Relaxed structures: amorphous SiO2/HfO2 with an oxide layer of 75% Ag and 25% La

Each slab has the added oxide between SiO2 below and HfO2 above. Learned potentials melted, quenched and relaxed it. DFT then relaxed only its middle, for up to 12 steps.

A slab (Ag6Hf24La2O102Si24), relaxed in r2SCAN:
158
Lattice="10.5 0 0 0 10.5 0 0 0 29" pbc="T T F"
O 10.183 8.895 5.271
O 0.717 1.18 5.495
O 9.416 6.224 5.543
O 10.373 3.712 5.62
O 7.665 4.291 5.892
O 4.187 0.811 5.989
O 5.076 3.48 6.034
Si 9.2 7.764 6.037
Si 0.645 10.102 5.966
O 7.568 8.087 6.091
O 2.205 9.547 6.122
O 2.51 2.918 6.171
Si 9.216 4.729 6.196
Si 0.905 2.618 6.297
O 4.89 8.663 6.444
Si 3.995 2.358 6.563
Si 6.223 4.49 6.64
O 5.842 6.102 6.602
Si 3.746 9.859 6.663
Si 6.169 7.696 6.9
O 10.27 10.38 7.3
O 9.73 7.758 7.572
O 9.373 4.705 7.826
O 0.59 2.769 7.917
O 4.166 2.169 8.184
O 6.368 3.982 8.168
Si 9.988 9.17 8.314
O 3.679 10.112 8.283
O 6.127 0.39 8.465
O 6.428 7.874 8.524
Si 10.389 3.931 8.839
Si 4.596 0.791 8.946
O 0.977 9.071 8.934
O 8.571 9.499 8.991
Si 7.481 0.143 9.308
O 8.355 1.481 9.353
O 1.103 4.852 9.37
Si 6.086 4.264 9.72
Si 7.137 7.189 9.84
O 6.629 5.714 9.977
O 8.742 7.108 10.042
O 9.63 3.447 10.197
O 2.081 7.112 10.245
O 4.566 4.21 10.252
Si 1.436 8.581 10.419
O 4.388 1.048 10.537
Si 8.384 2.506 10.596
O 6.955 3.253 10.639
Si 1.443 5.696 10.703
O 6.839 10.365 10.753
O 6.544 7.879 11.164
O 0.065 8.521 11.277
O 2.485 9.481 11.251
Si 9.589 7.222 11.442
O 0.078 5.937 11.539
O 2.506 5.013 11.68
Si 4.016 4.458 11.778
Si 6.381 9.288 11.843
O 8.483 1.732 12.029
Si 4.406 1.529 12.096
O 3.791 2.965 12.401
O 4.877 9.237 12.366
O 5.898 1.48 12.707
O 4.997 5.306 12.7
O 8.658 7.401 12.694
Si 3.295 9.513 12.661
O 3.398 0.62 13.046
Si 7.422 1.084 13.095
O 7.337 9.875 13.081
O 2.808 8.586 13.856
Ag 6.657 4.7 13.979
Ag 4.404 6.956 14.046
Hf 8.551 8.468 14.404
O 10.18 9.624 14.36
O 7.832 1.496 14.566
O 7.06 6.994 14.972
O 9.706 7.142 15.346
Ag 10.108 0.968 15.412
O 5.385 2.664 15.501
La 3.29 1.973 15.636
O 8.061 4.213 15.704
O 2.785 4.309 15.834
La 1.188 8.566 15.754
O 7.678 9.226 16.116
Ag 4.897 5.097 16.219
Hf 7.18 2.458 16.271
Hf 8.257 6.096 16.305
Ag 5.54 8.156 16.523
O 2.555 10.319 16.656
Si 1.993 5.074 17.02
O 2.196 6.718 17.042
O 0.464 4.611 17.209
O 9.171 1.464 17.326
O 6.528 0.859 17.517
O 6.521 6.05 17.497
O 10.152 9.392 17.672
Hf 8.232 10.094 17.769
O 3.095 1.962 17.953
O 6.535 3.391 18.003
O 9.494 6.645 17.956
O 2.869 4.852 18.429
O 4.063 8.59 18.406
Hf 2.839 10.323 18.619
Hf 10.042 4.935 19.037
O 8.824 3.436 19.069
Hf 2.917 7.02 19.074
Hf 9.963 1.874 19.228
Hf 6.303 5.047 19.201
Hf 10.117 8.071 19.212
O 1.657 8.675 19.157
Hf 6.163 1.824 19.269
Ag 6.095 8.496 19.335
O 8.258 8.803 19.316
Hf 2.913 3.097 19.514
O 0.876 3.408 19.568
O 4.553 0.655 19.722
O 1.246 0.781 19.693
O 8.098 0.928 19.729
O 4.893 3.46 19.793
O 8.09 5.723 19.842
O 4.69 6.167 19.771
O 0.982 6.269 19.775
O 2.887 2.082 21.399
O 6.387 2.079 21.4
O 9.893 2.084 21.401
O 2.886 7.331 21.398
O 6.39 7.328 21.395
O 9.898 7.333 21.398
O 2.884 4.804 21.596
O 6.386 4.801 21.592
O 9.887 4.804 21.592
O 2.888 10.054 21.599
O 6.387 10.052 21.593
O 9.889 10.054 21.598
Hf 1.138 0.669 21.885
Hf 4.637 0.668 21.884
Hf 8.137 0.666 21.885
Hf 1.136 5.921 21.882
Hf 4.635 5.916 21.878
Hf 8.136 5.916 21.88
Hf 2.883 3.331 22.985
Hf 6.384 3.33 22.984
Hf 9.887 3.333 22.985
Hf 2.888 8.58 22.984
Hf 6.387 8.578 22.982
Hf 9.89 8.582 22.986
O 1.137 2.039 23.358
O 4.635 2.034 23.357
O 8.133 2.035 23.356
O 1.133 4.482 23.411
O 4.635 4.476 23.406
O 8.135 4.477 23.407
O 1.137 7.287 23.358
O 4.638 7.283 23.351
O 8.138 7.285 23.351
O 1.139 9.73 23.415
O 4.639 9.725 23.409
O 8.136 9.726 23.41

A slab (Ag6Hf24La2O102Si24), relaxed in r2SCAN:
158
Lattice="10.5 0 0 0 10.5 0 0 0 29" pbc="T T F"
O 1.71 0.561 5.326
O 2.025 3.406 5.454
O 2.77 6.049 5.716
O 9.518 6.581 5.706
O 8.828 3.955 5.765
O 4.935 7.755 5.829
O 2.35 8.626 5.834
O 10.242 9.147 5.8
Si 1.447 2 6.047
O 10.325 1.927 6.17
Si 1.227 9.735 6.17
O 7.623 1.511 6.275
Si 3.375 7.465 6.285
Si 2.111 4.739 6.43
O 7.717 8.217 6.381
Si 8.882 2.516 6.542
Si 9.522 5.212 6.549
Si 9.323 7.994 6.488
Si 6.15 8.318 6.801
O 0.576 4.932 6.928
O 5.924 9.937 6.893
Si 6.875 0.625 7.441
O 2.175 1.933 7.505
O 3.033 4.495 7.726
O 1.116 10.161 7.759
O 8.635 5.38 7.916
O 3.365 7.484 7.91
O 9.944 7.774 7.995
O 8.842 2.826 8.14
O 5.944 7.46 8.181
O 8.086 10.448 8.286
O 5.98 1.523 8.433
Si 1.67 0.915 8.657
Si 8.258 4.146 8.892
Si 4.543 7.228 8.999
O 6.67 3.954 9.115
Si 3.383 4.432 9.284
O 2.87 0.268 9.524
Si 5.777 2.685 9.533
O 4.248 3.097 9.521
O 4.252 5.755 9.64
Si 10.112 8.015 9.592
O 0.792 1.786 9.695
Si 8.195 10.253 9.916
O 9.606 9.495 10.041
O 1.152 7.849 10.112
O 2.089 4.111 10.226
O 4.53 8.321 10.159
O 9.055 4.253 10.272
O 9.178 7.052 10.531
O 6.873 9.521 10.509
O 8.371 1.099 10.824
Si 1.498 2.723 10.843
Si 3.042 0.3 11.13
O 6.149 2.344 11.072
Si 5.442 9.135 11.229
O 4.578 0.021 11.48
O 2.579 1.786 11.63
Si 1.598 8.072 11.691
Si 9.568 4.041 11.771
O 2.008 9.715 11.833
Si 7.444 1.887 11.901
O 0.353 3.09 11.893
Si 9.42 6.952 12.152
O 2.714 7.188 12.331
O 8.36 3.175 12.481
O 9.924 5.433 12.45
O 0.147 7.979 12.504
O 5.56 8.389 12.608
O 8.12 7.171 13.045
O 7.177 1.266 13.348
Ag 0.583 10.476 13.374
Ag 6.927 9.701 14.037
La 4.15 7.346 14.226
O 6.801 5.158 14.408
Si 7.59 6.563 14.53
Hf 8.689 2.36 14.566
O 9.702 0.768 14.682
O 10.076 3.707 14.744
O 6.682 7.783 15.132
O 1.573 6.441 15.426
O 8.958 6.398 15.407
O 3.012 8.846 15.636
Hf 0.026 5.296 15.858
Ag 1.075 1.11 16.006
O 4.631 6.017 16.022
La 5.605 3.977 16.123
O 7.645 2.579 16.224
Ag 8.484 9.02 16.195
Ag 3.571 0.075 16.532
Hf 1.601 8.009 16.821
O 0.148 9.469 16.793
O 3.987 1.88 17.289
O 0.697 4.021 17.424
O 6.776 5.459 17.617
O 0.233 6.535 17.56
O 7.212 0.06 17.688
O 9.977 1.532 17.775
Hf 5.047 6.57 17.974
O 3.02 6.987 17.952
Hf 7.903 1.892 18.129
O 4.095 4.443 18.081
Hf 2.181 5.085 18.302
O 5.662 8.373 18.572
O 6.216 2.99 18.691
Hf 10.293 10.179 18.715
O 1.142 8.659 18.953
Hf 4.19 2.477 19.082
O 8.869 8.714 19.146
O 8.821 3.421 19.203
Hf 0.3 2.708 19.271
O 2.229 3.324 19.386
Hf 7.155 4.732 19.415
Hf 10.239 7.17 19.387
Hf 6.89 9.663 19.396
Ag 3.435 9.059 19.483
O 1.182 0.884 19.661
O 5.251 0.666 19.788
O 8.591 0.676 19.791
O 5.436 5.796 19.837
O 8.667 6.004 19.846
O 1.376 5.941 19.866
O 10.433 2.211 21.45
O 10.438 7.457 21.446
O 3.439 2.207 21.455
O 6.939 2.214 21.461
O 3.447 7.455 21.451
O 6.954 7.462 21.455
O 10.443 4.929 21.647
O 3.446 10.18 21.643
O 6.944 10.184 21.65
O 10.44 10.183 21.64
O 3.444 4.928 21.651
O 6.943 4.935 21.658
Hf 1.692 0.795 21.928
Hf 5.194 0.798 21.941
Hf 8.692 0.802 21.935
Hf 1.693 6.041 21.933
Hf 5.194 6.046 21.94
Hf 8.696 6.05 21.937
Hf 3.44 3.457 23.043
Hf 6.941 3.464 23.047
Hf 10.439 3.458 23.039
Hf 3.445 8.709 23.033
Hf 6.949 8.712 23.039
Hf 10.444 8.711 23.029
O 1.684 2.161 23.404
O 5.187 2.164 23.417
O 8.692 2.169 23.413
O 1.693 7.414 23.399
O 5.199 7.415 23.41
O 8.703 7.418 23.412
O 1.691 4.605 23.467
O 5.188 4.607 23.471
O 8.693 4.612 23.468
O 1.695 9.855 23.454
O 5.194 9.855 23.463
O 8.697 9.862 23.461

A slab (Ag6Hf24La2O102Si24), relaxed in r2SCAN:
158
Lattice="10.5 0 0 0 10.5 0 0 0 29" pbc="T T F"
O 8.546 9.016 5.241
O 9.991 1.163 5.438
O 8.214 6.169 5.471
O 1.482 3.083 5.867
O 9.409 3.753 5.884
Si 7.879 7.685 6.005
Si 9.007 10.452 5.993
O 6.736 4.058 6.067
O 7.59 0.715 6.21
Si 10.462 2.546 6.227
O 2.165 5.665 6.15
O 6.249 7.796 6.16
Si 8.198 4.75 6.314
O 4.088 3.887 6.487
O 3.49 7.952 6.454
Si 2.477 4.132 6.635
O 5.176 10.099 6.676
Si 4.969 8.501 6.898
Si 2.273 7.023 7.048
Si 5.566 3.624 7.115
O 0.841 7.789 7.097
Si 6.334 0.602 7.228
O 9.816 9.944 7.318
O 5.664 2.043 7.428
O 8.616 7.689 7.442
O 10.492 2.224 7.81
Si 10.016 8.405 7.819
O 8.33 4.993 7.931
O 2.137 4.033 8.219
O 5.89 4.426 8.514
O 4.992 8.235 8.487
O 6.987 0.029 8.593
O 2.608 6.528 8.573
Si 7.31 4.896 9.195
Si 0.024 1.607 9.273
Si 1.954 5.215 9.356
O 10.206 8.263 9.389
O 1.177 0.514 9.481
O 9.062 1.092 9.594
Ag 4.522 1.375 9.818
O 0.365 5.255 9.877
Si 4.35 8.71 9.936
O 2.738 9.103 9.892
Si 7.721 0.319 10.001
O 8.358 3.981 10.109
O 7.133 6.183 10.162
O 0.338 2.774 10.323
O 5.165 9.923 10.525
Si 9.939 4.082 10.599
O 2.857 4.932 10.628
Si 1.785 10.12 10.693
O 8.291 9.511 10.763
O 6.889 1.329 10.95
O 4.315 7.415 10.907
Si 9.673 8.658 10.852
O 0.487 9.424 11.485
O 9.128 7.331 11.63
O 2.642 0.565 11.716
Si 7.67 6.597 11.659
O 3.409 3.072 12.219
O 9.765 4.016 12.217
Si 3.209 4.692 12.197
O 6.493 7.512 12.303
Si 4.867 7.054 12.364
O 4.65 5.44 12.476
Si 6.641 1.443 12.561
O 7.717 5.414 12.738
Si 3.448 1.556 12.754
O 5.051 1.239 12.89
O 7.262 2.888 12.932
Si 8.414 4.012 13.151
O 2.13 5.267 13.217
O 7.427 0.301 13.376
O 4.412 7.877 13.657
O 2.699 1.44 14.169
Ag 9.231 0.388 14.46
La 6.541 8.868 14.451
Ag 1.136 4.042 14.61
O 8.891 3.959 14.68
Ag 2.485 7.118 14.729
O 8.63 8.096 15.094
Ag 8.672 5.92 15.652
Hf 1.942 0.779 15.846
O 0.231 10.199 15.819
O 3.069 9.68 15.915
Ag 8.751 2.542 16.244
O 0.746 2.585 16.165
O 5.867 10.418 16.298
O 0.68 6.97 16.447
O 5.704 7.557 16.41
Hf 9.906 8.501 16.554
Hf 4.567 9.129 17.054
O 2.757 1.645 17.533
O 7.818 5.118 17.837
O 8.287 8.045 17.841
O 8.361 1.257 17.89
La 6.103 1.555 17.958
Hf 1.208 3.036 18.025
O 2.992 7.962 18.011
O 2.229 4.821 18.149
Hf 6.558 6.734 18.058
Hf 1.379 6.754 18.35
O 0.246 8.568 18.539
O 4.441 10.415 18.723
O 9.98 3.431 18.841
O 5.145 5.508 18.764
O 5.578 8.247 18.99
O 0.758 1.243 19.096
O 4.579 2.715 19.304
Hf 3.003 1.191 19.539
O 10.241 6.223 19.477
Hf 9.295 1.411 19.621
Hf 3.724 4.552 19.635
Hf 8.718 4.785 19.572
Hf 9.127 8.16 19.662
Hf 3.794 8.372 19.78
O 2.257 3.058 20.147
O 2.694 6.555 20.149
O 7.697 6.601 20.109
O 8.41 10.039 20.078
O 7.864 2.931 20.167
O 2.494 9.869 20.254
O 3.755 1.231 21.808
O 9.007 1.233 21.817
O 3.754 4.735 21.81
O 9.004 4.736 21.817
O 3.756 8.234 21.809
O 9.007 8.232 21.816
O 1.228 1.238 22.008
O 6.48 1.24 22.008
O 1.226 4.738 22.005
O 6.479 4.739 22.009
O 1.229 8.237 22.007
O 6.48 8.239 22.01
Hf 2.342 2.989 22.293
Hf 7.594 2.989 22.3
Hf 2.343 6.488 22.293
Hf 7.594 6.489 22.302
Hf 2.344 9.988 22.294
Hf 7.595 9.989 22.301
Hf 5.007 1.237 23.394
Hf 10.259 1.237 23.4
Hf 5.007 4.738 23.394
Hf 10.259 4.737 23.399
Hf 5.007 8.238 23.395
Hf 10.259 8.237 23.399
O 0.905 2.989 23.821
O 3.712 2.986 23.764
O 6.153 2.988 23.822
O 8.964 2.989 23.773
O 0.907 6.487 23.82
O 3.714 6.489 23.765
O 6.154 6.487 23.822
O 8.964 6.489 23.776
O 0.906 9.989 23.82
O 3.714 9.986 23.767
O 6.154 9.99 23.821
O 8.966 9.985 23.774

A slab (Ag6Hf24La2O102Si24), relaxed in r2SCAN:
158
Lattice="10.5 0 0 0 10.5 0 0 0 29" pbc="T T F"
O 1.194 2.421 5.246
O 9.444 0.815 5.605
O 1.853 4.984 5.628
O 3.773 2.955 5.671
O 1.628 7.661 5.723
O 3.962 6.274 5.95
O 5.391 8.342 5.88
O 7.312 9.922 5.904
O 5.031 0.62 6.02
Si 2.246 3.444 5.963
O 1.341 10.381 6.024
Si 0.433 1.247 6.067
O 9.752 8.802 6.194
Si 2.404 6.354 6.319
O 6.418 5.698 6.451
Si 0.856 8.887 6.462
Si 5.823 9.786 6.493
Si 8.786 10.09 6.457
Si 4.861 2.137 6.578
O 6.269 3.005 6.59
Si 5.295 6.881 6.593
Si 6.443 4.4 7.443
O 0.125 1.775 7.571
O 2.088 3.343 7.562
O 2.34 6.485 7.948
O 4.353 1.982 8.129
O 1.108 8.76 8.059
O 5.719 9.681 8.122
O 8.699 10.322 8.072
O 5.27 7.155 8.195
O 5.158 4.375 8.438
O 7.704 4.504 8.474
Si 0.986 2.712 8.551
Si 1.553 7.498 8.961
Si 5.941 8.342 9.051
Si 4.526 3.123 9.245
O 0.121 3.906 9.198
O 7.537 8.362 9.368
Si 8.293 9.819 9.546
O 0.334 6.622 9.56
O 1.502 1.752 9.73
O 3.207 3.772 9.896
Si 7.759 4.421 10.134
O 7.272 0.392 10.221
Si 0.117 5.162 10.218
O 2.457 8.077 10.151
O 5.376 2.385 10.406
O 5.212 8.464 10.48
O 9.606 9.633 10.459
O 7.856 2.895 10.697
O 6.411 5.112 10.747
O 9.076 5.175 10.743
Si 6.753 1.724 10.98
O 2.711 0.062 11.235
Si 1.724 1.357 11.275
O 1.328 4.949 11.317
Si 2.724 4.083 11.401
Si 2.417 8.991 11.48
O 0.347 0.891 11.973
Si 10.14 9.907 11.983
O 2.356 2.64 12.071
O 3.959 4.865 12.098
Si 5.576 5.246 12.146
Si 5.147 8.281 12.081
O 0.944 8.847 12.177
O 6.485 1.385 12.529
O 5.622 6.824 12.548
O 3.561 8.419 12.467
O 6.031 9.346 12.891
O 9.072 9.733 13.099
O 6.253 4.45 13.335
Si 6.008 0.307 13.656
Ag 8.354 4.514 13.657
Ag 0.586 7.233 13.812
O 4.455 0.514 14.226
Ag 8.429 8.18 14.236
O 10.134 5.203 14.522
Ag 1.601 4.507 14.883
Ag 3.943 9.01 15.023
O 6.78 0.391 15.065
La 5.528 5.194 15.568
O 7.788 6.728 15.647
O 5.52 2.993 15.654
O 3.941 7 15.687
Hf 5.09 1.239 16.123
O 0.793 7.043 16.103
Hf 9.518 5.968 16.344
O 3.149 4.557 16.4
Ag 6.628 8.309 16.377
O 8.713 4.224 16.878
Hf 2.526 6.752 17.028
O 3.25 1.494 17.065
O 5.682 9.85 17.416
O 2.811 8.743 17.705
O 0.287 9.484 17.748
Hf 2.351 3.412 17.839
O 6.203 4.926 17.879
O 1.117 5.064 17.883
O 0.913 1.929 17.956
O 6.085 1.851 17.985
Hf 1.944 0.067 18.111
Hf 7.565 3.445 18.258
Hf 7.301 0.041 18.421
O 9.502 6.712 18.388
O 8.614 1.547 18.492
O 3.691 6.37 18.725
O 3.774 3.497 19.212
O 8.292 9.107 19.201
La 4.556 8.627 19.339
Hf 10.159 8.589 19.331
O 3.452 0.345 19.501
Hf 5.133 5.274 19.528
Hf 10.475 5.342 19.528
Hf 4.823 1.805 19.639
Hf 10.25 2.005 19.595
O 9.055 3.816 19.581
O 0.737 0.103 19.963
O 6.19 0.183 20.046
O 1.076 3.535 20.026
O 6.255 3.47 20.069
O 6.072 6.941 20.062
O 0.926 7.077 20.082
O 5 1.802 21.7
O 10.25 1.803 21.698
O 4.999 5.305 21.699
O 10.249 5.305 21.697
O 4.999 8.802 21.698
O 10.249 8.805 21.697
O 2.278 1.796 21.895
O 7.528 1.797 21.895
O 2.278 5.295 21.894
O 7.528 5.295 21.896
O 2.277 8.796 21.894
O 7.527 8.796 21.894
Hf 1.164 0.046 22.183
Hf 6.414 0.045 22.182
Hf 1.165 3.546 22.183
Hf 6.415 3.547 22.184
Hf 1.165 7.046 22.181
Hf 6.415 7.046 22.183
Hf 3.75 1.795 23.285
Hf 9.001 1.796 23.284
Hf 3.75 5.295 23.284
Hf 9.001 5.296 23.282
Hf 3.751 8.794 23.282
Hf 9.001 8.796 23.283
O 2.606 0.045 23.709
O 5.046 0.048 23.655
O 7.856 0.046 23.707
O 10.296 0.051 23.656
O 2.605 3.545 23.709
O 7.855 3.546 23.711
O 5.045 3.55 23.655
O 10.296 3.551 23.653
O 2.605 7.045 23.707
O 7.856 7.046 23.708
O 5.046 7.05 23.656
O 10.296 7.051 23.653

A slab (Ag6Hf24La2O102Si24), relaxed in r2SCAN:
158
Lattice="10.5 0 0 0 10.5 0 0 0 29" pbc="T T F"
O 4.05 3.231 5.413
O 6.595 4.036 5.486
O 1.349 4.02 5.666
O 7.47 6.649 5.676
O 6.12 1.372 5.823
O 5.039 7.69 5.831
O 3.249 5.728 5.896
Si 5.555 2.891 5.998
O 6.96 9.418 6.033
Si 2.902 4.169 6.146
O 9.084 4.483 6.084
Si 7.578 5.099 6.25
Si 6.583 7.89 6.313
O 8.576 0.774 6.504
Si 0.034 3.964 6.65
Si 3.808 7.034 6.66
Si 7.029 0.372 6.759
O 2.605 8.134 6.77
O 0.008 2.388 7.038
O 0.534 10.145 7.002
Si 9.966 0.881 7.315
O 5.448 2.96 7.604
O 2.979 3.756 7.737
Si 1.488 8.949 7.656
O 0.316 5.029 7.842
O 6.995 5.216 7.785
O 6.71 7.757 7.937
O 4.504 6.445 8.034
O 0.514 7.755 8.212
O 6.599 0.377 8.383
Si 6.077 6.374 8.504
Si 4.164 3.02 8.561
O 2.411 9.719 8.741
O 9.461 0.794 8.844
Si 0.559 6.25 8.853
O 3.743 1.508 8.97
Si 5.131 0.656 9.475
O 2.098 6.268 9.53
Ag 8.697 7.996 9.672
O 9.895 6.152 9.947
O 4.448 3.763 9.971
O 6.401 6.317 10.055
Si 2.461 9.837 10.334
Si 9.999 0.699 10.406
O 4.17 10.103 10.409
O 1.146 0.344 10.526
O 5.806 1.611 10.592
Ag 9.545 4.236 10.887
Si 2.668 6.879 10.959
O 8.977 10.034 10.961
O 2.173 8.435 11.054
O 9.97 2.076 11.248
Si 5.039 2.931 11.273
O 4.3 7.022 11.269
Si 5.936 7.076 11.422
O 6.712 8.549 11.456
O 6.236 3.811 11.876
O 1.924 5.958 12.034
Si 8.022 9.383 12.201
O 3.907 2.514 12.327
La 1.546 2.362 12.614
O 6.57 6.244 12.643
O 9.002 8.231 12.818
Ag 5.035 10.359 12.768
O 1.904 0.198 13.001
O 7.407 0.011 13.131
Si 6.755 4.709 13.145
Ag 8.066 2.017 13.431
O 8.223 4.19 13.51
Si 1.57 5.831 13.644
O 1.105 4.271 13.823
O 0.321 6.78 14.049
O 2.949 6.256 14.34
Si 9.761 8.007 14.264
O 5.71 4.564 14.358
O 0.167 9.358 14.528
Si 1.643 10.045 14.464
O 2.76 8.905 14.827
O 4.888 0.028 14.989
La 4.756 2.385 15.236
Ag 10.019 3.771 15.319
O 8.639 7.675 15.343
O 1.918 0.81 15.447
Hf 4.543 5.893 15.445
O 5.125 7.864 15.379
Si 4.213 9.174 15.526
O 3.465 4.188 15.854
Ag 7.699 0.823 16.858
O 6.259 2.723 16.989
O 6.261 5.798 16.979
O 9.009 2.892 17.066
O 3.786 9.439 17.132
Hf 7.809 7.583 17.234
O 3.723 2.144 17.331
O 1.185 2.557 17.302
O 8.857 5.834 17.296
O 1.19 5.988 17.286
O 3.693 6.275 17.295
O 1.132 9.405 17.346
O 8.641 9.397 17.342
Hf 2.169 0.748 17.544
Hf 2.296 4.232 17.571
Hf 7.541 4.223 17.622
Hf 2.164 7.734 17.779
O 6.074 7.892 18.477
O 6.034 0.658 18.774
Hf 5.057 2.405 18.79
Hf 10.117 2.476 18.779
Hf 10.203 5.933 18.84
Hf 5.037 6.049 18.784
Hf 10.015 9.562 18.793
Hf 4.945 9.56 18.9
O 0.765 0.753 18.978
O 0.781 4.224 19.087
O 3.568 4.269 19.135
O 6.083 4.252 19.068
O 8.748 7.625 19.164
O 0.773 7.696 19.166
O 3.468 0.579 19.27
O 8.848 0.785 19.298
O 8.734 4.185 19.293
O 3.555 7.772 19.295
O 4.665 2.467 20.922
O 9.915 2.469 20.916
O 4.663 5.965 20.915
O 9.912 5.967 20.91
O 4.668 9.471 20.921
O 9.916 9.472 20.914
O 2.135 2.468 21.116
O 7.384 2.466 21.114
O 2.131 5.968 21.105
O 7.383 5.967 21.104
O 2.138 9.47 21.115
O 7.385 9.466 21.112
Hf 3.252 0.72 21.406
Hf 8.5 0.717 21.399
Hf 3.249 4.22 21.399
Hf 8.499 4.217 21.393
Hf 3.249 7.717 21.397
Hf 8.499 7.717 21.391
Hf 0.66 2.468 22.505
Hf 5.912 2.466 22.507
Hf 0.66 5.967 22.497
Hf 5.912 5.965 22.499
Hf 0.662 9.467 22.502
Hf 5.913 9.464 22.506
O 1.805 0.718 22.929
O 4.614 0.72 22.885
O 7.057 0.714 22.925
O 9.863 0.72 22.876
O 1.804 4.22 22.923
O 4.613 4.22 22.877
O 7.057 4.218 22.921
O 9.861 4.223 22.872
O 1.806 7.715 22.922
O 4.615 7.716 22.872
O 7.058 7.713 22.922
O 9.864 7.718 22.867

A slab (Ag6Hf24La2O102Si24), relaxed in r2SCAN:
158
Lattice="10.5 0 0 0 10.5 0 0 0 29" pbc="T T F"
O 5.556 5.339 5.422
O 2.915 6.08 5.449
O 4.749 7.971 5.543
O 3.831 10.454 5.462
O 6.627 9.704 5.566
O 1.243 9.675 5.697
Si 4.431 6.442 5.928
O 7.293 3.114 5.974
O 9.223 9.119 5.965
Si 5.069 9.499 6.002
O 1.045 4.351 6.083
O 0.517 7.113 6.081
Si 2.395 0.167 6.26
O 1.891 1.73 6.315
Si 1.555 5.878 6.339
O 9.864 2.401 6.386
Si 6.113 4.17 6.421
Si 0.204 8.68 6.473
Si 7.862 9.688 6.642
Si 0.844 2.901 6.819
O 4.822 3.277 6.893
Si 8.362 2.306 6.952
O 8.015 0.734 7.131
O 4.457 6.346 7.542
O 5.171 9.845 7.601
O 2.683 10.059 7.747
O 6.718 4.893 7.76
O 1.917 5.953 7.92
O 7.599 8.615 7.857
O 0.293 8.938 8.08
O 8.348 3.036 8.423
O 0.941 3.118 8.433
Si 4.509 2.993 8.473
Si 3.371 5.82 8.605
Si 4.021 10.445 8.582
O 3.85 1.557 8.672
Si 7.117 3.914 9.003
O 3.652 4.265 9.022
O 5.885 2.914 9.304
Si 7.216 8.387 9.429
O 5.815 7.614 9.736
Si 0.606 8.835 9.682
O 3.365 6.777 9.869
Si 0.816 3.135 10.042
O 4.398 9.99 10.046
O 0.565 7.295 10.149
O 8.326 7.411 10.124
O 2.016 9.331 10.333
O 7.169 9.745 10.316
O 10.08 9.94 10.32
O 10.053 2.185 10.438
O 7.397 4.662 10.396
O 0.71 4.656 10.593
O 2.077 2.346 10.762
Si 4.671 7.104 10.751
Si 9.947 0.783 11.243
Si 3.362 9.539 11.185
Si 0.736 6.15 11.321
O 5.087 5.674 11.386
Si 8.474 7.143 11.722
Si 6.552 4.975 11.772
O 4.11 8.224 11.814
Si 7.459 10.01 11.903
O 8.527 0.724 11.99
O 9.821 6.378 12.122
Si 2.089 1.52 12.182
O 3.125 0.227 12.255
O 0.634 0.799 12.361
O 1.935 6.285 12.353
O 7.291 6.288 12.396
O 8.316 8.641 12.412
Ag 3.251 4.455 12.457
O 6.33 3.757 12.745
O 6.215 10.259 12.838
O 2.462 2.522 13.344
Ag 5.283 1.458 14.067
Ag 9.405 8.706 14.241
Ag 3.17 6.742 14.314
Ag 5.229 9.114 14.329
Ag 5.299 4.43 14.416
La 2.331 3.293 15.608
La 2.003 10.105 15.644
O 3.961 1.595 15.757
O 3.94 8.371 15.799
O 0.152 8.692 15.804
O 4.011 5.138 15.864
O 0.727 1.537 15.969
O 6.058 3.27 17.514
O 8.914 3.309 17.536
O 0.935 3.659 17.542
O 8.718 6.731 17.499
O 6.042 10.302 17.492
O 8.884 10.339 17.47
O 0.769 6.7 17.605
O 5.771 6.793 17.584
O 3.497 10.324 17.572
Hf 10.069 1.519 17.697
O 3.533 3.243 17.671
Hf 4.827 4.913 17.743
Hf 9.977 8.507 17.746
Hf 4.815 8.663 17.655
O 0.892 10.171 17.735
Hf 4.686 1.526 17.785
Hf 9.895 5.079 18.011
O 3.242 8.323 18.934
O 3.239 5.268 18.984
Hf 7.423 10.319 19.037
Hf 7.41 3.237 19.072
Hf 2.123 3.323 19.138
Hf 7.285 6.819 19.056
Hf 1.955 6.797 19.18
O 8.456 8.539 19.22
Hf 2.208 10.251 19.177
O 8.519 1.535 19.288
O 3.262 1.522 19.356
O 0.739 1.639 19.431
O 8.461 5.051 19.402
O 5.98 1.544 19.503
O 5.962 5.018 19.523
O 5.947 8.573 19.507
O 0.693 5.037 19.637
O 0.695 8.507 19.58
O 1.849 3.296 21.221
O 7.099 3.296 21.219
O 1.851 6.796 21.223
O 7.101 6.797 21.221
O 1.854 10.29 21.226
O 7.101 10.293 21.221
O 4.573 3.304 21.415
O 9.822 3.295 21.413
O 4.571 6.806 21.417
O 9.823 6.799 21.417
O 4.573 10.301 21.416
O 9.825 10.295 21.416
Hf 0.439 1.546 21.703
Hf 5.688 1.552 21.702
Hf 0.438 5.047 21.703
Hf 5.688 5.054 21.703
Hf 0.442 8.547 21.708
Hf 5.69 8.553 21.705
Hf 3.102 3.302 22.805
Hf 8.35 3.295 22.803
Hf 3.102 6.802 22.809
Hf 8.353 6.796 22.806
Hf 3.105 10.3 22.81
Hf 8.354 10.295 22.806
O 7.055 1.55 23.177
O 9.498 1.546 23.228
O 1.807 1.552 23.178
O 4.249 1.553 23.227
O 9.498 5.044 23.227
O 1.806 5.052 23.179
O 4.249 5.053 23.229
O 7.056 5.05 23.177
O 1.811 8.547 23.184
O 7.061 8.547 23.179
O 9.503 8.547 23.234
O 4.254 8.554 23.236
